Relaxed structures: LaZn on amorphous Al2O3

The learned potential PET-MAD made the oxide and the electrode by melting and quenching. DFT then relaxed the atoms toward forces of 0.1 eV/Å.

A periodic stack of oxide and electrode (Al58La24O87Zn23), relaxed in r2SCAN:
192
Lattice="10.5 0 0 0 10.5 0 0 0 27.865" pbc="T T T"
O 6.77 8.498 0.016
Al 2.794 5.958 0.305
O 6.189 3.326 0.481
O 3.504 4.163 0.555
O 8.992 4.483 0.596
O 6.256 5.82 0.618
Al 0.349 0.569 0.702
O 4.018 1.307 0.742
Al 5.77 1.644 0.799
O 1.717 9.925 0.845
Al 2.833 2.614 0.923
Al 3.539 10.06 0.99
Al 1.063 7.941 1.133
O 1.123 5.957 1.215
O 9.749 8.168 1.23
Al 7.273 4.536 1.294
Al 5.664 7.463 1.255
O 3.972 6.831 1.442
Al 10.177 5.207 1.871
O 4.95 9.428 1.857
O 10.201 1.177 2.222
O 6.303 1.248 2.441
O 2.445 2.469 2.634
O 2.094 8.096 2.6
O 8.978 6.22 2.741
O 6.562 7.566 2.771
O 8.039 9.792 2.924
O 7.289 4.126 3.021
Al 6.272 9.927 2.985
Al 0.715 2.333 3.113
O 0.254 4.033 3.061
Al 8.709 8.082 3.053
Al 3.182 6.656 3.184
O 3.668 5.028 3.359
Al 6.731 2.52 3.645
Al 3.366 3.468 3.842
O 10.146 8.983 3.77
Al 9.355 0.29 3.873
Al 1.105 8.132 4.035
Al 8.019 5.524 4.156
O 4.981 2.673 4.306
O 1.433 6.416 4.258
O 0.649 1.297 4.5
O 8.087 1.786 4.523
Al 6.016 7.442 4.484
O 4.133 7.43 4.626
O 8.067 7.481 4.737
O 5.938 9.337 4.674
Al 0.661 4.918 4.787
O 1.986 3.6 5.106
O 9.359 4.837 5.052
O 6.459 5.738 5.173
O 1.782 9.028 5.373
O 9.331 0.054 5.735
Al 1.35 1.995 5.958
Al 4.869 2.245 6.02
Al 3.233 8.206 5.984
Al 0.314 9.725 6.23
Al 8.621 1.708 6.34
O 3.204 1.732 6.353
Al 5.885 9.82 6.39
Al 8.409 7.698 6.474
O 5.99 1.057 6.594
O 10.253 2.718 6.647
O 0.611 5.341 6.68
O 10.145 8.125 6.721
Al 9.438 4.484 6.828
O 7.817 3.577 6.914
O 5.175 3.753 6.864
Al 6.603 5.034 6.885
O 4.122 9.487 6.854
O 1.255 0.459 7.145
O 7.173 8.819 7.131
O 2.518 7.161 7.248
O 8.326 6.062 7.255
La 3.067 4.696 7.469
Al 0.69 6.891 7.646
Al 3.08 0.453 7.699
La 6.46 2.571 8.871
La 0.108 1.879 9.077
Zn 5.538 5.782 9.368
La 7.837 9.688 9.408
La 3.408 7.908 9.489
Zn 3.059 2.552 9.744
La 8.476 5.965 9.889
Zn 0.352 7.801 10.011
Zn 4.179 0.35 10.076
Zn 1.001 5.086 10.133
Zn 8.606 1.586 11.291
Zn 5.995 7.853 11.302
Zn 1.179 3.002 11.823
La 4.024 4.531 11.891
Zn 7.205 3.504 11.962
La 0.427 10.111 11.999
Zn 3.108 1.47 12.182
Zn 3.358 9.317 12.196
Zn 9.688 4.248 12.308
La 5.942 0.492 12.696
Zn 8.145 8.803 12.724
La 1.139 7.004 13.128
Zn 4.619 7.77 13.632
La 7.225 6.032 13.683
Zn 5.821 3.252 14.484
La 8.874 1.811 14.591
La 2.266 3.343 14.788
Zn 9.9 4.685 14.876
La 3.295 0.052 15.19
La 9.996 9.162 15.291
La 4.212 5.77 16.096
La 6.609 8.941 16.068
Zn 7.616 4.307 16.236
Zn 0.926 5.991 16.344
Zn 8.941 6.544 16.376
Zn 2.228 8.059 16.489
Zn 0.988 0.707 17.398
La 6.004 2.148 17.58
Zn 8.766 0.611 17.692
Zn 2.809 2.495 17.653
La 10.114 3.507 18.187
La 10.365 8.454 18.643
La 3.627 9.545 18.636
La 7.155 6.235 18.736
La 2.773 5.617 19.185
Al 0.709 0.632 20.12
O 3.577 7.742 20.326
Al 5.644 4.027 20.413
O 2.044 9.958 20.486
O 0.136 2.255 20.765
O 6.576 7.15 20.946
La 8.188 1.573 20.984
O 9.861 10.074 20.983
O 1.926 5.022 21.24
O 5.93 2.598 21.424
O 4.545 5.29 21.407
Al 4.879 7.112 21.388
Al 0.469 6.131 21.533
Al 2.685 8.791 21.675
O 9.437 7.182 21.948
Al 0.413 3.096 22.343
Al 7.654 7.075 22.34
Al 9.545 8.941 22.274
Al 3.199 4.473 22.416
O 1.635 7.474 22.366
O 4.42 8.48 22.495
O 2.138 2.961 22.783
O 0.011 4.813 22.93
O 7.837 8.802 22.9
O 7.067 0.913 23.064
Al 5.724 2.245 23.155
O 9.652 2.17 23.214
O 2.478 9.945 23.166
O 6.96 6.039 23.491
O 4.425 3.524 23.553
O 4.439 0.989 23.824
O 10.303 9.383 23.797
O 3.051 5.542 23.902
Al 4.166 9.584 23.892
Al 2.225 7.061 23.986
Al 7.162 9.935 24.028
Al 3.135 2.217 24.074
O 7.065 3.14 24.068
Al 8.329 1.933 24.31
Al 1.209 10.357 24.28
Al 10.317 5.22 24.633
Al 7.057 4.81 24.668
O 0.627 6.804 24.829
O 1.587 1.438 24.886
O 3.272 8.203 24.878
O 5.744 9.454 24.986
O 8.201 0.301 25.166
Al 4.015 4.692 25.172
Al 10.341 8.35 25.296
O 8.693 5.055 25.417
O 3.099 3.204 25.655
O 5.723 4.61 25.823
O 1.171 9.441 25.839
O 0.407 4.074 25.967
O 8.696 2.461 26.245
Al 1.5 2.683 26.152
O 8.986 8.119 26.255
Al 2.651 8.664 26.446
O 3.774 5.752 26.663
Al 8.188 0.9 26.808
Al 9.27 4.025 26.753
Al 5.778 9.547 26.788
O 4.041 9.467 27.204
O 6.498 0.641 27.356
O 1.994 7.524 27.538
Al 5.11 4.739 27.556
O 1.337 2.058 27.842
Al 8.643 8.694 27.824
O 9.318 10.479 27.769

A periodic stack of oxide and electrode (Al58La24O87Zn23), relaxed in r2SCAN:
192
Lattice="10.5 0 0 0 10.5 0 0 0 27.6018" pbc="T T T"
O 1.115 4.835 0.003
O 4.167 5.235 0.103
O 4.894 2.303 0.334
O 10.427 7.454 0.327
O 7.029 4.056 0.451
Al 5.329 4.005 0.615
Al 6.048 8.559 0.749
O 6.111 10.296 0.847
O 0.53 1.759 0.97
Al 2.599 5.42 1.02
O 7.849 8.25 0.961
O 4.102 8.607 1.106
Al 0.682 3.529 1.199
O 0.776 9.642 1.458
Al 5.87 1.312 1.555
O 2.324 3.814 1.947
Al 7.909 3.781 1.905
O 1.63 6.516 2.031
O 9.713 4.089 2.132
Al 0.491 7.908 2.079
O 7.448 2.006 2.309
Al 0.885 0.674 2.373
O 4.946 4.105 2.367
O 6.044 7.458 2.429
Al 4.378 8.103 2.747
O 9.491 7.146 2.802
Al 7.844 7.89 2.78
O 4.776 1.526 2.95
Al 3.559 2.96 2.957
O 7.482 5.188 2.952
Al 5.624 5.63 3.035
O 3.864 6.463 3.09
O 2.346 1.153 3.191
Al 8.204 0.827 3.431
O 9.983 0.764 3.417
Al 9.562 5.437 3.436
O 7.687 9.627 3.426
Al 2.157 6.524 3.737
Al 3.784 0.436 3.939
O 1.337 8.199 3.859
O 4.284 9.223 4.101
O 0.68 5.566 4.267
O 3.201 3.328 4.695
O 7.676 7.387 4.668
O 5.657 5.427 4.76
O 8.881 4.806 5.051
Al 10.089 0.741 5.246
O 8.236 1.174 5.225
Al 7.801 9.102 5.175
Al 7.348 5.736 5.262
O 0.137 2.452 5.415
O 2.759 6.145 5.45
Al 0.68 8.831 5.405
O 9.517 9.454 5.468
O 4.045 0.889 5.619
O 1.204 0.028 5.775
Al 1.706 3.177 5.752
Al 4.426 5.861 5.949
Al 1.067 5.984 5.971
Al 4.768 8.996 5.971
Al 4.293 2.67 6.129
O 6.433 9.554 6.136
Al 9.616 3.691 6.224
O 6.06 2.649 6.44
O 5.025 7.349 6.577
O 0.708 7.543 6.612
O 0.752 4.445 6.71
Al 2.668 0.438 6.84
O 3.237 9.237 6.813
Al 7.406 1.512 6.864
O 2.658 2.382 6.985
O 4.43 4.42 6.983
O 7.096 5.476 6.974
O 8.587 2.89 7.364
Al 6.241 4.059 7.668
La 6.61 7.379 8.463
La 1.969 8.266 8.606
La 3.175 4.356 9.133
Zn 6.71 0.198 9.236
Zn 2.512 1.318 9.241
Zn 5.275 2.223 9.726
Zn 8.941 9.52 9.718
La 8.747 2.464 9.825
Zn 6.292 4.639 10.162
Zn 0.69 0.085 10.389
Zn 4.584 6.947 10.621
Zn 0.186 5.112 10.914
Zn 8.246 6.06 10.874
La 3.964 10.13 11.12
Zn 2.373 6.184 11.506
La 10.408 7.999 11.891
Zn 6.324 2.084 11.974
La 2.002 2.613 11.96
La 6.888 8.939 12.242
Zn 9.97 0.786 12.502
La 5.145 4.822 13.002
Zn 3.725 7.71 12.985
La 8.966 4.195 13.323
La 1.63 9.725 14.538
La 7.907 1.431 14.611
La 1.673 5.761 14.637
La 4.737 1.393 14.831
La 1.463 2.175 14.91
La 9.131 8.422 15.805
La 4.435 8.043 15.851
Zn 3.867 4.224 16.468
Zn 9.745 3.002 16.648
La 7.067 4.75 16.663
Zn 6.599 10.087 16.743
Zn 10.205 5.4 16.959
Zn 0.004 0.47 17.181
Zn 2.639 0.467 17.253
Zn 8.134 1.436 17.655
Zn 6.874 7.566 17.758
Zn 3.644 5.935 18.251
La 1.139 7.884 18.309
La 5.371 2.281 18.559
La 4.557 9.109 18.772
Zn 8.924 6.419 18.89
Al 8.59 3.54 19.13
La 1.317 3.621 19.072
La 8.298 9.519 19.474
La 6.058 5.79 20.195
O 9.765 3.037 20.393
O 1.697 8.059 20.72
O 5.961 2.651 20.928
Al 2.888 6.678 20.892
O 5.95 10.133 20.945
O 1.956 5.097 21.024
O 4.497 7.709 21.063
Al 9.153 6.923 21.441
Al 6.639 1.146 21.598
O 1.46 2.396 21.572
O 0.257 0.113 21.706
Al 10.173 1.966 21.732
O 8.709 8.631 21.746
O 3.197 10.267 21.722
Al 1.59 9.423 21.779
O 8.403 0.97 21.881
O 7.758 5.983 21.948
Al 4.744 9.252 21.903
Al 2.214 3.911 22.226
Al 2.764 1.379 22.324
O 3.691 2.881 22.301
Al 9.259 10.038 22.524
Al 5.396 3.266 22.586
O 5.287 5.159 22.595
O 2.887 6.66 22.854
O 10.207 6.684 22.97
O 5.741 1.238 23.127
O 7.15 3.461 23.177
Al 7.069 5.262 23.36
O 10.113 2.556 23.527
O 1.357 8.884 23.479
Al 4.592 6.635 23.554
Al 1.352 7.115 23.593
O 4.847 8.656 23.552
O 2.011 0.979 23.882
O 1.996 3.949 23.995
Al 8.559 3.081 24.162
O 9.555 10.095 24.25
O 6.358 6.618 24.311
O 5.045 3.347 24.617
O 8.595 4.861 24.558
Al 9.556 6.309 24.608
Al 5.951 1.854 24.746
Al 0.899 10.188 24.715
Al 1.296 2.399 24.757
Al 3.504 4.092 25.033
O 3.933 5.844 25.111
Al 5.077 9.59 25.055
O 7.725 1.724 25.164
O 0.729 6.471 25.196
O 6.893 9.41 25.361
Al 8.384 0.06 25.519
O 4.844 0.757 25.618
Al 6.974 7.598 25.59
O 0.464 1.249 25.812
O 8.705 7.408 25.803
O 2.765 2.794 26.028
O 4.026 8.603 26.03
O 1.284 9.341 26.259
Al 4.217 6.783 26.616
Al 3.721 1.52 26.823
Al 0.952 6.484 26.927
O 5.934 7.315 26.993
O 9.277 10.096 26.976
Al 0.67 0.281 27.331
O 2.558 7.075 27.316
Al 2.841 9.038 27.304
Al 9.098 8.38 27.36
O 2.697 0.336 27.563

A periodic stack of oxide and electrode (Al58La24O87Zn23), relaxed in r2SCAN:
192
Lattice="10.5 0 0 0 10.5 0 0 0 27.8159" pbc="T T T"
Al 3.52 1.636 0.239
Al 1.35 8.606 0.198
O 4.428 3.169 0.253
O 5.396 7.925 0.417
Al 9.23 5.712 0.488
O 8.737 3.98 0.554
O 7.72 9.976 0.555
O 4.886 0.368 0.657
Al 1.955 6.005 0.664
Al 4.208 9.225 0.795
Al 5.979 3.689 0.86
O 9.749 1.093 1.008
O 8.012 6.723 1.061
Al 6.517 0.595 1.22
O 7.012 2.279 1.18
Al 9.501 9.89 1.245
O 0.286 5.609 1.286
O 2.284 7.554 1.498
Al 1.064 1.353 1.626
Al 8.984 2.559 1.561
Al 6.413 6.937 1.574
O 0.951 9.828 1.599
O 5.623 5.231 1.798
O 2.866 1.638 2.085
O 0.321 2.953 2.183
O 2.505 5.027 2.256
O 3.906 9.249 2.563
Al 0.833 4.558 2.675
Al 4.153 5.114 2.895
O 9.315 9.199 2.916
O 6.448 0.264 3.016
O 6.539 7.948 3.02
Al 2.958 7.83 3.08
O 8.658 2.302 3.244
Al 0.544 9.612 3.354
O 0.558 0.811 3.638
O 4.245 6.736 3.625
Al 3.279 2.196 3.723
Al 4.878 10.086 3.758
O 4.434 3.671 3.867
Al 7.801 9.01 3.866
Al 7.456 1.435 4.11
Al 10.395 2.46 4.105
O 10.334 4.426 4.138
O 1.548 8.316 4.104
O 1.868 2.93 4.505
O 4.161 0.93 4.584
Al 5.843 7.304 4.628
O 7.982 10.471 4.978
O 7.667 7.79 5.142
O 5.215 8.967 5.095
O 6.572 2.517 5.19
O 2.157 5.785 5.393
Al 5.318 3.876 5.527
O 5.941 5.669 5.462
O 9.351 2.125 5.626
Al 1.375 7.3 5.657
Al 2.258 4.092 5.834
Al 10.097 4.932 5.813
O 10.205 6.714 5.914
O 8.452 4.589 6.274
Al 9.14 0.502 6.415
Al 8.827 7.702 6.438
Al 7.857 2.907 6.539
O 3.83 3.66 6.508
O 9.598 9.262 6.737
La 5.459 0.278 6.799
O 0.735 3.893 6.772
Al 7.027 5.485 6.949
O 1.765 8.414 6.937
O 6.332 3.828 7.249
O 7.692 1.222 7.325
O 0.088 0.85 7.597
O 7.881 6.863 7.644
Al 0.591 9.503 7.841
Al 0.404 2.646 8.109
La 3.337 7.783 8.745
La 4.531 3.859 8.917
La 8.141 1.111 9.66
La 7.489 7.607 9.846
Zn 9.544 3.972 9.854
Zn 5.251 10.107 9.944
La 2.059 0.399 10.225
Zn 1.295 5.814 10.176
Zn 0.375 8.15 10.157
Zn 1.594 3.356 10.325
Zn 7.32 3.849 11.029
Zn 5.639 5.724 11.324
Zn 9.589 9.67 11.553
La 4.447 2.002 12.171
La 9.652 5.852 12.478
La 2.566 8.648 12.549
La 3.072 4.93 12.735
La 6.303 8.572 12.702
La 7.467 1.234 13.038
La 0.621 1.906 13.18
La 6.928 4.309 14.106
La 9.828 9.143 14.434
Zn 4.62 0.033 14.54
Zn 1.432 6.509 14.763
Zn 1.038 4.058 15.273
Zn 7.452 7.111 15.282
Zn 2.164 10.404 15.56
La 4.276 7.721 15.666
Zn 6.417 1.338 15.926
La 3.749 2.943 15.973
Zn 7.068 9.52 15.966
La 9.837 1.427 16.562
Zn 1.218 8.132 16.621
Zn 6.04 5.43 16.734
La 9.587 5.663 16.961
Zn 4.386 0.192 17.244
Zn 7.031 3.194 17.276
Zn 9.203 8.851 17.536
Zn 6.899 7.699 17.84
Zn 1.338 3.531 17.892
La 3.057 5.922 18.529
Zn 4.719 8.677 18.723
La 7.176 0.374 18.963
La 1.669 9.71 19.067
La 6.898 5.064 19.644
La 3.982 2.431 19.715
Al 0.783 2.027 19.814
Al 0.151 4.749 19.89
O 9.261 5.924 19.885
Al 9.157 7.751 19.891
O 4.55 4.616 20.363
O 1.533 5.737 20.419
O 0.121 8.556 20.556
O 2.107 1.241 20.849
O 10.365 3.195 20.91
O 8.492 0.841 21.106
O 8.074 8.346 21.52
Al 8.933 2.466 21.695
O 7.85 3.836 21.741
O 6.215 6.045 21.797
Al 2.105 6.013 22.006
Al 4.521 5.173 22.068
Al 0.79 8.673 22.137
O 3.661 6.825 22.242
O 2.416 9.337 22.154
Al 8.563 9.955 22.194
Al 3.177 0.66 22.308
Al 6.834 7.529 22.52
O 2.819 4.524 22.595
O 0.911 7.027 22.81
Al 7.08 4.868 22.884
O 10.133 9.647 23.07
O 5.537 4.068 23.218
Al 3.706 8.402 23.168
O 5.558 8.478 23.203
O 9.184 2.032 23.43
O 3.304 2.161 23.392
O 7.465 10.261 23.534
O 7.564 6.368 23.816
O 3.943 10.233 23.806
Al 4.875 2.623 24.129
O 9.889 4.893 24.091
Al 5.738 10.097 24.122
Al 2.519 3.765 24.2
Al 0.457 6.255 24.334
Al 9.938 3.223 24.538
Al 7.976 1.223 24.598
O 6.145 1.471 24.605
O 1.952 5.487 24.845
Al 10.307 9.518 24.844
O 2.995 8.109 24.853
O 1.111 2.776 24.987
O 9.969 7.677 24.966
O 3.986 3.681 25.271
Al 8.461 6.766 25.281
O 1.274 10.3 25.41
Al 3.355 9.807 25.628
O 8.902 10.393 25.613
O 8.562 2.76 25.656
O 5.243 9.394 25.78
Al 2.855 6.615 25.935
Al 1.712 1.42 26.03
O 4.758 6.377 25.956
O 3.444 1.067 26.212
O 7.447 7.924 26.176
Al 5.66 7.808 26.417
O 8.875 5.57 26.504
Al 8.031 4.01 26.733
Al 4.522 4.577 26.68
Al 8.375 9.261 26.884
O 6.345 4.335 27.027
O 1.439 7.11 27.029
O 3.081 5.335 27.347
O 2.926 9.286 27.418
O 9.956 8.87 27.656
O 1.663 1.713 27.765
